Relaxed structures from a DFT study of these cases:
- tetrakis(dimethylamido)hafnium adsorbed on a full inhibitor layer of iodoethane (bound by EtI → C2H4* + I* + ½ H2; 2.5 per nm²) on bare Ru(0001)
- the reaction Hf(NMe2)4 → C8H23HfN4* + H* (by C-H scission; Hf(NMe2)4 = tetrakis(dimethylamido)hafnium) at a full inhibitor layer of iodoethane (bound by EtI → C2H4* + I* + ½ H2; 2.5 per nm²) on bare Ru(0001)
- the reaction [I]* + Hf(NMe2)4 → NMe2* + [I]Hf(NMe2)3 (Hf(NMe2)4 = tetrakis(dimethylamido)hafnium) at a full inhibitor layer of iodoethane (bound by EtI → C2H4* + I* + ½ H2; 2.5 per nm²) on bare Ru(0001)
- the reaction Hf(NMe2)4 → Hf(NMe2)3* + NMe2* (Hf(NMe2)4 = tetrakis(dimethylamido)hafnium) at a full inhibitor layer of iodoethane (bound by EtI → C2H4* + I* + ½ H2; 2.5 per nm²) on bare Ru(0001)
- tetrakis(dimethylamido)hafnium adsorbed on a full inhibitor layer of iodoethane (bound by EtI → C2H4* + I* + ½ H2; 2.5 per nm²), less one molecule per cell, on bare Ru(0001)
- the reaction Hf(NMe2)4 → C8H23HfN4* + H* (by C-H scission; Hf(NMe2)4 = tetrakis(dimethylamido)hafnium) at a full inhibitor layer of iodoethane (bound by EtI → C2H4* + I* + ½ H2; 2.5 per nm²), less one molecule per cell, on bare Ru(0001)
- the reaction Hf(NMe2)4 → Hf(NMe2)3* + NMe2* (Hf(NMe2)4 = tetrakis(dimethylamido)hafnium) at a full inhibitor layer of iodoethane (bound by EtI → C2H4* + I* + ½ H2; 2.5 per nm²), less one molecule per cell, on bare Ru(0001)
- the reaction [I]* + Hf(NMe2)4 → NMe2* + [I]Hf(NMe2)3* (Hf(NMe2)4 = tetrakis(dimethylamido)hafnium) at a full inhibitor layer of iodoethane (bound by EtI → C2H4* + I* + ½ H2; 2.5 per nm²), less one molecule per cell, on bare Ru(0001)

They can include metastable forms and reference structures, such as a clean host or a free molecule. Learned potentials proposed many of the starting structures, and made any amorphous part.

A slab (C14H36HfI3N4Ru100), relaxed in r2SCAN+rVV10 with the first 50 atoms held:
158
Lattice="13.485 0 0 -6.7425 11.6784 0 0 0 27.5" pbc="T T F"
Ru 0 1.557 6
Ru 2.697 1.557 6
Ru 5.394 1.557 6
Ru 8.091 1.557 6
Ru 10.788 1.557 6
Ru -1.349 3.893 6
Ru 1.348 3.893 6
Ru 4.045 3.893 6
Ru 6.742 3.893 6
Ru 9.439 3.893 6
Ru -2.697 6.229 6
Ru 0 6.229 6
Ru 2.697 6.229 6
Ru 5.394 6.229 6
Ru 8.091 6.229 6
Ru -4.046 8.564 6
Ru -1.349 8.564 6
Ru 1.348 8.564 6
Ru 4.045 8.564 6
Ru 6.742 8.564 6
Ru -5.394 10.9 6
Ru -2.697 10.9 6
Ru 0 10.9 6
Ru 2.697 10.9 6
Ru 5.394 10.9 6
Ru 1.348 0.779 8.126
Ru 4.045 0.779 8.126
Ru 6.742 0.779 8.126
Ru 9.439 0.779 8.126
Ru 12.136 0.779 8.126
Ru 0 3.114 8.126
Ru 2.697 3.114 8.126
Ru 5.394 3.114 8.126
Ru 8.091 3.114 8.126
Ru 10.788 3.114 8.126
Ru -1.349 5.45 8.126
Ru 1.348 5.45 8.126
Ru 4.045 5.45 8.126
Ru 6.742 5.45 8.126
Ru 9.439 5.45 8.126
Ru -2.697 7.786 8.126
Ru 0 7.786 8.126
Ru 2.697 7.786 8.126
Ru 5.394 7.786 8.126
Ru 8.091 7.786 8.126
Ru -4.046 10.121 8.126
Ru -1.349 10.121 8.126
Ru 1.348 10.121 8.126
Ru 4.045 10.121 8.126
Ru 6.742 10.121 8.126
Ru -1.359 3.876 10.245
Ru 1.341 3.895 10.21
Ru -2.693 6.226 10.249
Ru 0.01 6.234 10.244
Ru 8.094 6.226 10.249
Ru 1.362 8.582 10.228
Ru -2.684 10.908 10.212
Ru 0.006 10.892 10.246
Ru 5.397 10.885 10.207
Ru -0.009 1.554 10.257
Ru 2.706 1.571 10.258
Ru 5.391 1.566 10.254
Ru 8.1 1.553 10.254
Ru 10.8 1.556 10.252
Ru 4.039 3.895 10.284
Ru 6.738 3.898 10.26
Ru 9.455 3.883 10.258
Ru 2.693 6.24 10.252
Ru 5.394 6.222 10.263
Ru -4.045 8.576 10.264
Ru -1.347 8.577 10.256
Ru 4.038 8.56 10.277
Ru 6.759 8.566 10.256
Ru -5.386 10.892 10.257
Ru 2.699 10.892 10.264
Ru 1.357 0.775 12.262
Ru 4.036 0.764 12.295
Ru 6.78 0.767 12.297
Ru 9.449 0.783 12.291
Ru -0.002 3.104 12.3
Ru 5.4 3.107 12.308
Ru 8.113 3.087 12.298
Ru 10.807 3.105 12.292
Ru -1.352 5.44 12.292
Ru 1.339 5.419 12.266
Ru 9.453 5.424 12.297
Ru 4.032 5.481 12.327
Ru 6.763 5.465 12.312
Ru -2.664 7.776 12.285
Ru 0.02 7.788 12.287
Ru 5.415 7.788 12.286
Ru 8.099 7.783 12.307
Ru -1.333 10.126 12.306
Ru 1.341 10.12 12.307
Ru 6.75 10.13 12.301
Ru 4.04 10.152 12.338
Ru 12.142 0.778 12.425
Ru 2.695 3.093 12.42
Ru 2.727 7.759 12.402
Ru -4.053 10.129 12.413
H 2.679 9.359 13.364
C 1.415 3.72 14.077
C -2.804 10.843 14.059
C 5.493 11.044 14.096
H 4.033 0.255 14.312
H 0.418 3.245 14.296
H 3.604 5.812 14.296
C 3.083 6.839 14.344
H 5.425 8.195 14.263
H -1.844 10.325 14.317
H 6.423 10.447 14.309
H 1.357 4.785 14.376
H 4.599 10.448 14.383
C 2.578 2.981 14.54
C -4.01 10.193 14.54
C 12.261 0.744 14.553
I 6.75 2.321 14.566
I 8.225 6.193 14.565
H 2.048 6.623 14.64
I -1.267 6.999 14.56
H 2.405 1.988 14.95
H -0.291 1.11 14.974
H 11.375 1.134 15.046
H 3.366 3.528 15.05
H -3.91 9.216 15.002
H -4.765 10.827 15
H 2.353 11.504 15.056
H 5.572 6.684 15.203
C 5.114 7.677 15.239
H 0.003 10.773 15.256
N 3.71 7.612 15.356
H 5.573 8.274 16.032
C 2.478 11.183 16.107
H 3.527 10.887 16.236
C 0.201 10.458 16.291
N 1.589 10.091 16.446
H -0.455 9.612 16.516
H 9.05 0.383 16.748
H 2.124 5.127 16.673
H 0.362 5.02 16.807
Hf 2.485 8.331 16.883
H -0.076 11.296 16.949
C 1.269 5.418 17.288
N 1.213 6.853 17.435
H -0.855 7.057 17.879
H 1.369 4.915 18.262
C 0.135 7.284 18.304
N 3.827 8.668 18.363
H 4.062 6.576 18.471
H 0.174 8.37 18.466
H 3.8 10.755 18.567
H 5.526 7.497 18.84
H 5.374 10.005 18.892
C 4.431 7.487 18.954
C 4.286 9.881 19.001
H 0.194 6.807 19.293
H 4.21 7.405 20.027
H 4.068 9.877 20.079

A slab (C14H36HfI3N4Ru100), relaxed in r2SCAN+rVV10 with the first 50 atoms held:
158
Lattice="13.485 0 0 -6.7425 11.6784 0 0 0 27.5" pbc="T T F"
Ru 0 1.557 6
Ru 2.697 1.557 6
Ru 5.394 1.557 6
Ru 8.091 1.557 6
Ru 10.788 1.557 6
Ru -1.349 3.893 6
Ru 1.348 3.893 6
Ru 4.045 3.893 6
Ru 6.742 3.893 6
Ru 9.439 3.893 6
Ru -2.697 6.229 6
Ru 0 6.229 6
Ru 2.697 6.229 6
Ru 5.394 6.229 6
Ru 8.091 6.229 6
Ru -4.046 8.564 6
Ru -1.349 8.564 6
Ru 1.348 8.564 6
Ru 4.045 8.564 6
Ru 6.742 8.564 6
Ru -5.394 10.9 6
Ru -2.697 10.9 6
Ru 0 10.9 6
Ru 2.697 10.9 6
Ru 5.394 10.9 6
Ru 1.348 0.779 8.126
Ru 4.045 0.779 8.126
Ru 6.742 0.779 8.126
Ru 9.439 0.779 8.126
Ru 12.136 0.779 8.126
Ru 0 3.114 8.126
Ru 2.697 3.114 8.126
Ru 5.394 3.114 8.126
Ru 8.091 3.114 8.126
Ru 10.788 3.114 8.126
Ru -1.349 5.45 8.126
Ru 1.348 5.45 8.126
Ru 4.045 5.45 8.126
Ru 6.742 5.45 8.126
Ru 9.439 5.45 8.126
Ru -2.697 7.786 8.126
Ru 0 7.786 8.126
Ru 2.697 7.786 8.126
Ru 5.394 7.786 8.126
Ru 8.091 7.786 8.126
Ru -4.046 10.121 8.126
Ru -1.349 10.121 8.126
Ru 1.348 10.121 8.126
Ru 4.045 10.121 8.126
Ru 6.742 10.121 8.126
Ru -0.011 1.55 10.25
Ru 8.092 1.549 10.249
Ru 2.7 1.553 10.246
Ru 10.782 1.566 10.21
Ru 1.345 3.893 10.247
Ru 2.697 6.23 10.229
Ru 1.362 8.576 10.241
Ru -2.684 10.902 10.209
Ru 0.004 10.886 10.245
Ru 5.385 1.563 10.259
Ru -1.357 3.876 10.266
Ru 4.041 3.894 10.259
Ru 6.736 3.896 10.258
Ru 9.453 3.887 10.264
Ru -2.695 6.221 10.253
Ru 0.01 6.227 10.251
Ru 5.395 6.226 10.262
Ru 8.095 6.227 10.25
Ru -4.047 8.575 10.267
Ru -1.351 8.575 10.254
Ru 4.039 8.558 10.263
Ru 6.749 8.574 10.26
Ru -5.389 10.885 10.259
Ru 2.697 10.897 10.255
Ru 5.408 10.909 10.255
Ru 1.324 0.778 12.289
Ru 4.048 0.754 12.29
Ru 6.77 0.766 12.291
Ru 9.45 0.761 12.301
Ru 0.013 3.107 12.307
Ru 5.39 3.107 12.302
Ru 8.082 3.098 12.284
Ru 10.812 3.105 12.317
Ru -1.337 5.433 12.303
Ru 9.446 5.43 12.304
Ru 1.345 5.458 12.276
Ru 4.034 5.462 12.313
Ru 6.759 5.458 12.308
Ru -2.669 7.771 12.285
Ru 0.008 7.791 12.287
Ru 5.403 7.814 12.299
Ru 8.088 7.781 12.312
Ru -1.338 10.124 12.305
Ru 1.347 10.115 12.307
Ru 4.052 10.093 12.299
Ru 6.74 10.122 12.292
Ru 12.122 0.747 12.419
Ru 2.693 3.091 12.398
Ru 2.716 7.752 12.396
Ru -4.052 10.115 12.413
H 2.715 9.347 13.385
C 10.831 1.426 14.063
C 1.448 2.357 14.079
H 3.707 5.621 14.139
C -2.828 10.831 14.066
C 2.967 6.54 14.186
H 3.98 0.244 14.321
H 9.813 0.965 14.259
H 1.363 1.268 14.326
H -1.85 10.344 14.318
H 10.814 2.494 14.388
H 0.497 2.875 14.365
H 1.991 6.061 14.435
H 5.013 8.297 14.368
C 11.938 0.613 14.537
C 2.672 3.01 14.511
C -4.012 10.138 14.543
I 6.754 2.292 14.571
I 8.153 6.205 14.57
I -1.275 7.033 14.562
H 4.946 11.305 14.923
H 3.446 2.396 14.963
H 2.568 3.98 14.983
H -3.874 9.158 14.986
H -4.796 10.728 15.008
H 12.732 1.109 15.088
H 1.338 10.266 15.094
H 5.421 6.759 15.196
N 3.394 7.298 15.312
C 4.783 7.647 15.268
H -0.269 10.505 15.79
C 0.797 10.4 16.036
H 5.075 8.236 16.141
H 1.121 11.353 16.482
N 1.03 9.292 16.927
H 1.428 3.904 17.039
Hf 2.207 7.664 16.992
H 2.934 4.805 17.202
H -0.71 5.053 17.307
N 1.19 5.96 17.471
C 1.917 4.712 17.601
H -0.73 6.746 17.809
C -0.181 5.808 17.909
H -0.806 9.376 17.991
C 0.28 9.408 18.164
H 4.312 6.117 18.447
N 3.585 8.093 18.417
H 1.996 4.385 18.649
H 3.143 10.132 18.634
H 0.511 10.344 18.694
H 5.537 7.352 18.753
C 4.485 7.082 18.931
H 0.523 8.585 18.853
H 4.852 9.724 18.862
H -0.24 5.488 18.96
C 3.822 9.379 19.038
H 4.363 6.934 20.014
H 3.679 9.338 20.129

A slab (C6H12I3Ru100), relaxed in r2SCAN+rVV10 with the first 50 atoms held:
121
Lattice="13.485 0 0 -6.7425 11.6784 0 0 0 22.5" pbc="T T F"
Ru 0 1.557 6
Ru 2.697 1.557 6
Ru 5.394 1.557 6
Ru 8.091 1.557 6
Ru 10.788 1.557 6
Ru -1.349 3.893 6
Ru 1.348 3.893 6
Ru 4.045 3.893 6
Ru 6.742 3.893 6
Ru 9.439 3.893 6
Ru -2.697 6.229 6
Ru 0 6.229 6
Ru 2.697 6.229 6
Ru 5.394 6.229 6
Ru 8.091 6.229 6
Ru -4.046 8.564 6
Ru -1.349 8.564 6
Ru 1.348 8.564 6
Ru 4.045 8.564 6
Ru 6.742 8.564 6
Ru -5.394 10.9 6
Ru -2.697 10.9 6
Ru 0 10.9 6
Ru 2.697 10.9 6
Ru 5.394 10.9 6
Ru 1.348 0.779 8.126
Ru 4.045 0.779 8.126
Ru 6.742 0.779 8.126
Ru 9.439 0.779 8.126
Ru 12.136 0.779 8.126
Ru 0 3.114 8.126
Ru 2.697 3.114 8.126
Ru 5.394 3.114 8.126
Ru 8.091 3.114 8.126
Ru 10.788 3.114 8.126
Ru -1.349 5.45 8.126
Ru 1.348 5.45 8.126
Ru 4.045 5.45 8.126
Ru 6.742 5.45 8.126
Ru 9.439 5.45 8.126
Ru -2.697 7.786 8.126
Ru 0 7.786 8.126
Ru 2.697 7.786 8.126
Ru 5.394 7.786 8.126
Ru 8.091 7.786 8.126
Ru -4.046 10.121 8.126
Ru -1.349 10.121 8.126
Ru 1.348 10.121 8.126
Ru 4.045 10.121 8.126
Ru 6.742 10.121 8.126
Ru 2.701 1.552 10.244
Ru 10.778 1.562 10.213
Ru 1.345 3.894 10.241
Ru 4.037 3.894 10.24
Ru 8.09 6.229 10.249
Ru 1.36 8.569 10.246
Ru -2.684 10.9 10.211
Ru 0.009 10.88 10.247
Ru -0.009 1.55 10.252
Ru 8.093 1.547 10.254
Ru 5.384 1.561 10.253
Ru -1.359 3.877 10.268
Ru 6.735 3.895 10.258
Ru 9.449 3.891 10.268
Ru -2.698 6.222 10.257
Ru 0.009 6.225 10.255
Ru 2.697 6.219 10.251
Ru 5.381 6.226 10.255
Ru -4.048 8.579 10.269
Ru -1.347 8.572 10.261
Ru 4.047 8.559 10.26
Ru 6.74 8.571 10.254
Ru -5.387 10.89 10.259
Ru 2.697 10.898 10.255
Ru 5.402 10.91 10.262
Ru 9.444 0.746 12.312
Ru 1.333 0.782 12.29
Ru 4.047 0.756 12.295
Ru 6.769 0.764 12.295
Ru 0.025 3.117 12.305
Ru 5.381 3.115 12.298
Ru 8.078 3.1 12.288
Ru 10.807 3.106 12.321
Ru -1.344 5.437 12.307
Ru 9.433 5.435 12.315
Ru 1.381 5.477 12.285
Ru 4.032 5.466 12.294
Ru 6.73 5.463 12.311
Ru -2.676 7.77 12.289
Ru 0.034 7.784 12.315
Ru 2.713 7.78 12.302
Ru 5.356 7.801 12.294
Ru 8.076 7.787 12.309
Ru -1.336 10.127 12.311
Ru 1.359 10.105 12.29
Ru 4.054 10.07 12.292
Ru 6.731 10.113 12.297
Ru 12.131 0.751 12.407
Ru 2.686 3.121 12.401
Ru -4.055 10.118 12.416
C 10.836 1.434 14.044
C 1.459 2.456 14.097
C -2.817 10.847 14.064
H 3.983 0.265 14.31
H 9.828 0.959 14.26
H 0.48 2.952 14.337
H -1.836 10.368 14.33
H 1.411 1.379 14.378
H 10.804 2.511 14.356
C 11.961 0.654 14.53
C 2.64 3.183 14.529
C -4.002 10.161 14.544
I 6.747 2.288 14.559
I 8.041 6.245 14.559
I -1.3 6.999 14.556
H 2.496 4.176 14.943
H 4.995 11.348 14.931
H 3.439 2.622 15.003
H -3.869 9.184 14.996
H -4.785 10.757 15.004
H 12.744 1.178 15.069

A slab (C14H36HfI3N4Ru100), relaxed in r2SCAN+rVV10 with the first 50 atoms held:
158
Lattice="13.485 0 0 -6.7425 11.6784 0 0 0 27.5" pbc="T T F"
Ru 0 1.557 6
Ru 2.697 1.557 6
Ru 5.394 1.557 6
Ru 8.091 1.557 6
Ru 10.788 1.557 6
Ru -1.349 3.893 6
Ru 1.348 3.893 6
Ru 4.045 3.893 6
Ru 6.742 3.893 6
Ru 9.439 3.893 6
Ru -2.697 6.229 6
Ru 0 6.229 6
Ru 2.697 6.229 6
Ru 5.394 6.229 6
Ru 8.091 6.229 6
Ru -4.046 8.564 6
Ru -1.349 8.564 6
Ru 1.348 8.564 6
Ru 4.045 8.564 6
Ru 6.742 8.564 6
Ru -5.394 10.9 6
Ru -2.697 10.9 6
Ru 0 10.9 6
Ru 2.697 10.9 6
Ru 5.394 10.9 6
Ru 1.348 0.779 8.126
Ru 4.045 0.779 8.126
Ru 6.742 0.779 8.126
Ru 9.439 0.779 8.126
Ru 12.136 0.779 8.126
Ru 0 3.114 8.126
Ru 2.697 3.114 8.126
Ru 5.394 3.114 8.126
Ru 8.091 3.114 8.126
Ru 10.788 3.114 8.126
Ru -1.349 5.45 8.126
Ru 1.348 5.45 8.126
Ru 4.045 5.45 8.126
Ru 6.742 5.45 8.126
Ru 9.439 5.45 8.126
Ru -2.697 7.786 8.126
Ru 0 7.786 8.126
Ru 2.697 7.786 8.126
Ru 5.394 7.786 8.126
Ru 8.091 7.786 8.126
Ru -4.046 10.121 8.126
Ru -1.349 10.121 8.126
Ru 1.348 10.121 8.126
Ru 4.045 10.121 8.126
Ru 6.742 10.121 8.126
Ru 8.095 1.545 10.239
Ru 10.784 1.562 10.21
Ru 1.348 3.9 10.205
Ru 9.455 3.895 10.247
Ru -2.695 6.226 10.246
Ru 8.094 6.226 10.244
Ru -1.337 8.571 10.25
Ru -5.4 10.903 10.203
Ru 0 1.556 10.26
Ru 2.706 1.559 10.251
Ru 5.394 1.553 10.255
Ru -1.353 3.875 10.254
Ru 4.04 3.897 10.252
Ru 6.739 3.906 10.261
Ru 0.013 6.225 10.258
Ru 2.701 6.225 10.254
Ru 5.387 6.219 10.261
Ru -4.042 8.579 10.262
Ru 1.36 8.571 10.257
Ru 4.044 8.557 10.26
Ru 6.751 8.572 10.257
Ru -2.697 10.887 10.269
Ru 0.021 10.881 10.257
Ru 2.688 10.896 10.261
Ru 5.398 10.903 10.262
Ru 1.367 0.752 12.285
Ru 4.068 0.773 12.277
Ru 6.751 0.772 12.282
Ru 9.471 0.776 12.288
Ru 0.03 3.114 12.292
Ru 5.4 3.115 12.313
Ru 8.096 3.106 12.266
Ru 10.814 3.112 12.304
Ru -1.353 5.441 12.289
Ru 1.398 5.44 12.302
Ru 9.446 5.426 12.29
Ru 4.08 5.487 12.34
Ru -2.675 7.789 12.28
Ru 0.018 7.761 12.296
Ru 2.739 7.77 12.312
Ru 5.367 7.8 12.309
Ru 8.092 7.765 12.302
Ru -1.344 10.14 12.294
Ru 4.081 10.073 12.284
Ru 6.739 10.106 12.3
Ru 12.151 0.774 12.402
Ru 2.717 3.095 12.398
Ru 6.723 5.477 12.355
Ru -4.022 10.125 12.412
Ru 1.368 10.11 12.451
C 10.893 1.552 14.019
C 1.436 3.78 14.023
C -5.201 10.895 14.078
H 0.417 3.339 14.25
H 1.447 0.321 14.268
H 9.905 1.078 14.27
H 10.832 2.651 14.282
H 1.451 4.855 14.332
N 1.261 10.196 14.414
H 7.34 10.411 14.384
C 12.062 0.856 14.525
I 6.842 2.303 14.52
C 2.564 3.002 14.505
H -0.846 10.029 14.521
C -3.964 10.29 14.533
I 8.189 6.213 14.568
I -1.426 6.925 14.554
H 6.509 8.715 14.837
H 3.324 10.24 14.806
H 2.781 7.796 14.945
H -3.2 10.956 14.929
H -0.653 1.455 15.004
H 2.369 2.037 14.965
H 3.351 3.562 14.994
H -4.021 9.329 15.035
H 5.155 11.574 15.003
H 1.238 6.984 15.152
C 0.03 10.222 15.162
Hf 4.791 6.032 15.276
C 2.371 10.459 15.3
C 2.198 7.175 15.642
H -0.128 11.2 15.641
H 2.375 11.511 15.628
C 6.184 8.824 15.873
H 0.032 9.453 15.949
N 2.896 5.951 15.974
H 5.694 9.807 15.969
N 5.277 7.766 16.226
H 2.302 9.847 16.21
H 4.403 3.006 16.487
H 2.01 7.779 16.542
H 7.078 8.844 16.52
N 5.579 4.76 16.694
H 1.158 4.99 16.674
C 2.186 5.218 16.994
C 5.109 3.475 17.171
H 2.679 4.277 17.223
H 5.944 2.771 17.307
H 6.938 6.23 17.377
H 7.49 4.558 17.577
C 6.61 5.22 17.615
C 4.747 8 17.56
H 4.186 8.945 17.604
H 2.106 5.801 17.926
H 4.088 7.189 17.874
H 4.622 3.574 18.153
H 5.562 8.076 18.295
H 6.244 5.213 18.652

A slab (C14H36HfI3N4Ru100), relaxed in r2SCAN+rVV10 with the first 50 atoms held:
158
Lattice="13.485 0 0 -6.7425 11.6784 0 0 0 27.5" pbc="T T F"
Ru 0 1.557 6
Ru 2.697 1.557 6
Ru 5.394 1.557 6
Ru 8.091 1.557 6
Ru 10.788 1.557 6
Ru -1.349 3.893 6
Ru 1.348 3.893 6
Ru 4.045 3.893 6
Ru 6.742 3.893 6
Ru 9.439 3.893 6
Ru -2.697 6.229 6
Ru 0 6.229 6
Ru 2.697 6.229 6
Ru 5.394 6.229 6
Ru 8.091 6.229 6
Ru -4.046 8.564 6
Ru -1.349 8.564 6
Ru 1.348 8.564 6
Ru 4.045 8.564 6
Ru 6.742 8.564 6
Ru -5.394 10.9 6
Ru -2.697 10.9 6
Ru 0 10.9 6
Ru 2.697 10.9 6
Ru 5.394 10.9 6
Ru 1.348 0.779 8.126
Ru 4.045 0.779 8.126
Ru 6.742 0.779 8.126
Ru 9.439 0.779 8.126
Ru 12.136 0.779 8.126
Ru 0 3.114 8.126
Ru 2.697 3.114 8.126
Ru 5.394 3.114 8.126
Ru 8.091 3.114 8.126
Ru 10.788 3.114 8.126
Ru -1.349 5.45 8.126
Ru 1.348 5.45 8.126
Ru 4.045 5.45 8.126
Ru 6.742 5.45 8.126
Ru 9.439 5.45 8.126
Ru -2.697 7.786 8.126
Ru 0 7.786 8.126
Ru 2.697 7.786 8.126
Ru 5.394 7.786 8.126
Ru 8.091 7.786 8.126
Ru -4.046 10.121 8.126
Ru -1.349 10.121 8.126
Ru 1.348 10.121 8.126
Ru 4.045 10.121 8.126
Ru 6.742 10.121 8.126
Ru 8.098 1.541 10.242
Ru -0.001 1.569 10.23
Ru 2.701 1.563 10.232
Ru 10.779 1.553 10.241
Ru -1.35 3.885 10.242
Ru 4.018 3.877 10.239
Ru 6.74 3.902 10.239
Ru 9.451 3.895 10.246
Ru -2.697 6.225 10.247
Ru 2.684 6.232 10.238
Ru 5.406 6.236 10.242
Ru 8.102 6.225 10.247
Ru 4.035 8.564 10.239
Ru 6.746 8.582 10.25
Ru -5.408 10.894 10.223
Ru 5.384 1.561 10.251
Ru 1.372 3.894 10.271
Ru 0.025 6.219 10.263
Ru -4.048 8.582 10.257
Ru -1.34 8.583 10.264
Ru 1.362 8.564 10.278
Ru -2.696 10.886 10.266
Ru 0.005 10.887 10.274
Ru 2.7 10.89 10.275
Ru 5.396 10.908 10.251
Ru 1.345 0.791 12.26
Ru 4.062 0.799 12.294
Ru 6.751 0.792 12.285
Ru 9.435 0.757 12.279
Ru -0.045 3.118 12.282
Ru 5.416 3.122 12.271
Ru 8.094 3.099 12.266
Ru 10.797 3.105 12.302
Ru -1.341 5.44 12.284
Ru 9.453 5.428 12.299
Ru 4.076 5.477 12.258
Ru 6.76 5.473 12.293
Ru -2.683 7.793 12.272
Ru 0.022 7.758 12.34
Ru 2.712 7.774 12.326
Ru 5.365 7.787 12.268
Ru 8.083 7.76 12.287
Ru -1.359 10.146 12.306
Ru 4.051 10.094 12.295
Ru 6.763 10.129 12.283
Ru 12.115 0.779 12.409
Ru 1.461 5.412 12.399
Ru 1.346 10.146 12.449
Ru -4.082 10.09 12.476
Ru 2.635 3.061 12.718
H 1.609 0.622 14.128
C 12.034 2.234 14.09
H 4.486 5.089 14.06
H 4.005 0.904 14.23
C 1.952 1.695 14.249
N 2.317 4.624 14.178
C 3.383 1.849 14.317
H 11.102 2.804 14.349
H -0.574 2.848 14.366
C -5.28 9.844 14.366
C 12.075 0.849 14.53
I -1.407 6.924 14.506
H 4.55 9.814 14.507
I 6.786 2.527 14.564
I 8.093 6.125 14.597
H 7.821 8.864 14.614
C -3.877 10.059 14.609
H -5.978 10.639 14.634
H 8.891 0.544 14.66
C 3.571 5.142 14.724
H 5.459 8.299 14.681
H -0.903 9.785 14.658
N 1.145 10.333 14.703
Hf 1.765 8.325 14.92
H -0.615 11.512 14.918
H 11.177 0.458 14.988
H 12.98 0.519 15.033
H 1.312 2.161 14.987
H 0.417 4.274 15.042
H -3.318 9.203 14.975
H -3.56 10.998 15.049
H 3.838 2.445 15.103
H 3.472 6.169 15.084
C 4.805 9.019 15.224
C -0.247 10.513 15.154
C 1.437 4.505 15.336
C 2.027 11.339 15.309
H 3.014 10.916 15.486
H 3.916 4.505 15.553
N 3.639 8.389 15.782
H 1.432 5.463 15.867
H 5.425 9.488 16.006
H 1.807 3.757 16.054
H -0.338 10.356 16.236
H 8.365 0.011 16.266
H 4.865 6.959 16.74
N 0.893 7.789 16.745
H -0.2 5.977 16.851
C 4.043 7.654 16.974
H 1.854 9.624 17.256
H 3.214 7.073 17.376
C 0.11 6.812 17.473
C 1.223 8.849 17.699
H 4.412 8.334 17.755
H -0.803 7.263 17.892
H 0.315 9.331 18.089
H 0.681 6.403 18.322
H 1.774 8.451 18.564

A slab (C8H18I2NRu100), relaxed in r2SCAN+rVV10 with the first 50 atoms held:
129
Lattice="13.485 0 0 -6.7425 11.6784 0 0 0 27.5" pbc="T T F"
Ru 0 1.557 6
Ru 2.697 1.557 6
Ru 5.394 1.557 6
Ru 8.091 1.557 6
Ru 10.788 1.557 6
Ru -1.349 3.893 6
Ru 1.348 3.893 6
Ru 4.045 3.893 6
Ru 6.742 3.893 6
Ru 9.439 3.893 6
Ru -2.697 6.229 6
Ru 0 6.229 6
Ru 2.697 6.229 6
Ru 5.394 6.229 6
Ru 8.091 6.229 6
Ru -4.046 8.564 6
Ru -1.349 8.564 6
Ru 1.348 8.564 6
Ru 4.045 8.564 6
Ru 6.742 8.564 6
Ru -5.394 10.9 6
Ru -2.697 10.9 6
Ru 0 10.9 6
Ru 2.697 10.9 6
Ru 5.394 10.9 6
Ru 1.348 0.779 8.126
Ru 4.045 0.779 8.126
Ru 6.742 0.779 8.126
Ru 9.439 0.779 8.126
Ru 12.136 0.779 8.126
Ru 0 3.114 8.126
Ru 2.697 3.114 8.126
Ru 5.394 3.114 8.126
Ru 8.091 3.114 8.126
Ru 10.788 3.114 8.126
Ru -1.349 5.45 8.126
Ru 1.348 5.45 8.126
Ru 4.045 5.45 8.126
Ru 6.742 5.45 8.126
Ru 9.439 5.45 8.126
Ru -2.697 7.786 8.126
Ru 0 7.786 8.126
Ru 2.697 7.786 8.126
Ru 5.394 7.786 8.126
Ru 8.091 7.786 8.126
Ru -4.046 10.121 8.126
Ru -1.349 10.121 8.126
Ru 1.348 10.121 8.126
Ru 4.045 10.121 8.126
Ru 6.742 10.121 8.126
Ru 2.702 1.572 10.246
Ru 10.795 1.554 10.247
Ru -1.347 3.902 10.249
Ru 0.005 6.233 10.244
Ru 2.692 6.23 10.245
Ru 8.098 6.23 10.244
Ru -4.038 8.569 10.241
Ru 1.351 8.565 10.242
Ru 4.041 8.561 10.246
Ru -5.393 10.891 10.247
Ru 5.397 10.888 10.211
Ru -0.009 1.564 10.254
Ru 5.387 1.566 10.257
Ru 8.094 1.553 10.251
Ru 1.364 3.89 10.25
Ru 4.022 3.883 10.256
Ru 6.742 3.904 10.256
Ru 9.452 3.897 10.258
Ru -2.689 6.228 10.26
Ru 5.403 6.229 10.251
Ru -1.338 8.568 10.261
Ru 6.748 8.578 10.252
Ru -2.688 10.902 10.251
Ru 0.003 10.892 10.255
Ru 2.701 10.899 10.258
Ru 1.331 0.789 12.283
Ru 4.046 0.836 12.313
Ru 6.766 0.763 12.305
Ru 9.43 0.785 12.279
Ru -0.062 3.121 12.283
Ru 5.419 3.131 12.302
Ru 8.101 3.095 12.286
Ru 10.813 3.131 12.29
Ru 1.409 5.428 12.34
Ru 9.473 5.441 12.325
Ru -1.344 5.459 12.29
Ru 4.067 5.483 12.278
Ru 6.752 5.477 12.31
Ru -2.635 7.784 12.31
Ru 0.051 7.759 12.296
Ru 2.697 7.815 12.289
Ru 5.369 7.776 12.27
Ru 8.074 7.796 12.295
Ru -1.311 10.101 12.32
Ru 1.349 10.101 12.294
Ru 4.033 10.099 12.332
Ru 6.742 10.129 12.305
Ru 12.11 0.79 12.398
Ru -4.031 10.101 12.404
Ru 2.601 3.085 12.735
C -2.764 9.336 14.064
C 5.318 11.018 14.051
H 1.565 0.613 14.155
H 3.968 0.874 14.23
N 2.037 4.666 14.171
C 1.928 1.695 14.261
C 3.361 1.839 14.318
H 4.1 5.349 14.292
H -2.671 8.24 14.311
H 4.414 10.375 14.283
H -1.811 9.851 14.355
H 6.242 10.462 14.351
C 11.957 0.709 14.525
C -3.981 9.972 14.531
I 6.901 2.291 14.572
I 8.095 6.258 14.56
H 0.096 3.992 14.712
H 10.998 1.022 14.929
C 3.154 5.283 14.88
H -4.75 9.327 14.942
H 12.809 1.132 15.048
H 1.298 2.178 14.997
H 3.835 2.426 15.1
H -3.872 10.913 15.061
C 0.962 4.495 15.154
H 2.901 6.296 15.215
H 0.628 5.48 15.499
H 3.438 4.676 15.752
H 1.311 3.93 16.03
